Relaxed crystal structures

Rb2TeBr2Cl4 (I4/m), relaxed in HSEsol:
{"group": "I4/m", "cell": {"a": 7.322, "c": 10.623}, "sites": [["Rb", "4d", 0, 0.5, 0.25], ["Te", "2a", 0, 0, 0], ["Br", "4e", 0, 0, 0.253], ["Cl", "8h", 0.1977, 0.2825, 0]]}

Cs2TeCl6 (Fm-3m), relaxed in HSEsol:
{"group": "Fm-3m", "cell": {"a": 10.484}, "sites": [["Cs", "8c", 0.25, 0.25, 0.25], ["Te", "4a", 0, 0, 0], ["Cl", "24e", 0.241, 0, 0]]}

TlAl2TeBr5 (Pm), relaxed in HSEsol:
{"group": "Pm", "cell": {"a": 8.147, "b": 8.238, "c": 9.344, "beta": 91.65}, "sites": [["Tl", "1a", 0, 0, 0], ["Tl", "1b", 0.4764, 0.5, 0.9603], ["Al", "1a", 0.2132, 0, 0.6251], ["Al", "1b", 0.7492, 0.5, 0.6316], ["Al", "2c", 0.47, 0.2495, 0.3316], ["Te", "1a", 0.5017, 0, 0.504], ["Te", "1b", 0.453, 0.5, 0.5054], ["Br", "1a", -0.0045, 0, 0.471], ["Br", "1b", 0.9594, 0.5, 0.4827], ["Br", "2c", 0.2119, 0.2219, 0.7777], ["Br", "2c", 0.2342, 0.2619, 0.1902], ["Br", "2c", 0.6919, 0.2554, 0.186], ["Br", "2c", 0.7349, 0.2757, 0.7808]]}

GaAl2TeBr5 (Pm), relaxed in HSEsol:
{"group": "Pm", "cell": {"a": 8.156, "b": 8.217, "c": 9.276, "beta": 96.46}, "sites": [["Ga", "1a", 0, 0, 0.005], ["Ga", "1b", 0.4609, 0.5, 0.9946], ["Al", "1a", 0.1669, 0, 0.6608], ["Al", "1b", 0.6899, 0.5, 0.6805], ["Al", "2c", 0.3931, 0.2514, 0.3652], ["Te", "1a", 0.4436, 0, 0.5395], ["Te", "1b", 0.3864, 0.5, 0.5434], ["Br", "1a", 0.9327, 0, 0.508], ["Br", "1b", 0.8904, 0.5, 0.5348], ["Br", "2c", 0.1778, 0.2199, 0.8193], ["Br", "2c", 0.1449, 0.2607, 0.2217], ["Br", "2c", 0.6052, 0.2565, 0.2224], ["Br", "2c", 0.6867, 0.2789, 0.8361]]}

TlAl2TeBr5 (P1), relaxed in HSEsol:
{"group": "P1", "cell": {"a": 8.229, "b": 9.17, "c": 9.263, "alpha": 66.1, "beta": 79.86, "gamma": 89.96}, "sites": [["Tl", "1a", 0.523, 0.51, 0.758], ["Tl", "1a", 0.0353, 0.4897, 0.2519], ["Te", "1a", 0.0325, 0.9572, 1.0048], ["Te", "1a", 0.5238, 0.0243, 0.9979], ["Al", "1a", 0.3219, 0.0283, 0.8051], ["Al", "1a", 0.812, 0.0308, 0.8156], ["Al", "1a", 0.022, 0.192, 0.1004], ["Al", "1a", 0.4705, 0.7307, 0.2239], ["Br", "1a", 0.3633, 0.2817, 0.6054], ["Br", "1a", 0.8505, 0.2972, 0.64], ["Br", "1a", 0.3407, 0.8487, 0.6918], ["Br", "1a", 0.8253, 0.8535, 0.7015], ["Br", "1a", 0.1149, 0.4396, 0.8946], ["Br", "1a", 0.1849, 0.1457, 0.2886], ["Br", "1a", 0.7578, 0.2142, 0.2102], ["Br", "1a", 0.4515, 0.5459, 0.1181], ["Br", "1a", 0.2262, 0.7054, 0.3973], ["Br", "1a", 0.6858, 0.6902, 0.3615]]}

TlAl2TeBr5 (P-1), relaxed in HSEsol:
{"group": "P-1", "cell": {"a": 6.547, "b": 10.299, "c": 13.374, "alpha": 50.27, "beta": 67.74, "gamma": 79.95}, "sites": [["Tl", "2i", 0.5152, 0.3173, 0.2746], ["Te", "2i", 0.1673, 0.9581, 0.1154], ["Al", "2i", 1.0321, 0.2127, 0.9124], ["Al", "2i", -0.1039, 0.9296, 0.3324], ["Br", "2i", 0.5199, 0.924, 0.3784], ["Br", "2i", 0.0024, 0.1658, 0.2915], ["Br", "2i", -0.042, 0.6801, 0.5197], ["Br", "2i", 0.7695, 0.3568, -0.0307], ["Br", "2i", 0.6645, 0.6111, 0.2763]]}

TlGa2TeCl5 (P-1), relaxed in HSEsol:
{"group": "P-1", "cell": {"a": 6.156, "b": 9.359, "c": 13.648, "alpha": 58.01, "beta": 65.1, "gamma": 81.59}, "sites": [["Tl", "2i", 0.3774, 0.3192, 0.2659], ["Te", "2i", 0.1561, 0.9821, 0.109], ["Ga", "2i", 0.0194, 0.2124, 0.9316], ["Ga", "2i", 0.7947, 0.9459, 0.3122], ["Cl", "2i", 0.4425, 0.954, 0.31], ["Cl", "2i", -0.1615, 0.1634, 0.3249], ["Cl", "2i", 0.8212, 0.7103, 0.4698], ["Cl", "2i", 0.739, 0.3603, 0.9872], ["Cl", "2i", 0.675, 0.6155, 0.2335]]}

TlAl2TeBr5 (P-1), relaxed in HSEsol:
{"group": "P-1", "cell": {"a": 7.366, "b": 10.02, "c": 13.356, "alpha": 49.87, "beta": 62.32, "gamma": 72.17}, "sites": [["Tl", "2i", 0.2763, 0.2646, 0.3171], ["Te", "2i", 0.174, 0.1075, 1.012], ["Al", "2i", 0.8886, 0.1973, 0.911], ["Al", "2i", 0.9533, 0.0676, 0.251], ["Br", "2i", 0.1527, 0.9018, 0.3873], ["Br", "2i", 0.8989, 0.336, 0.2069], ["Br", "2i", 0.6476, 0.9279, 0.3749], ["Br", "2i", 0.5925, 0.3037, 0.007], ["Br", "2i", -0.0064, 0.5918, 0.3264]]}
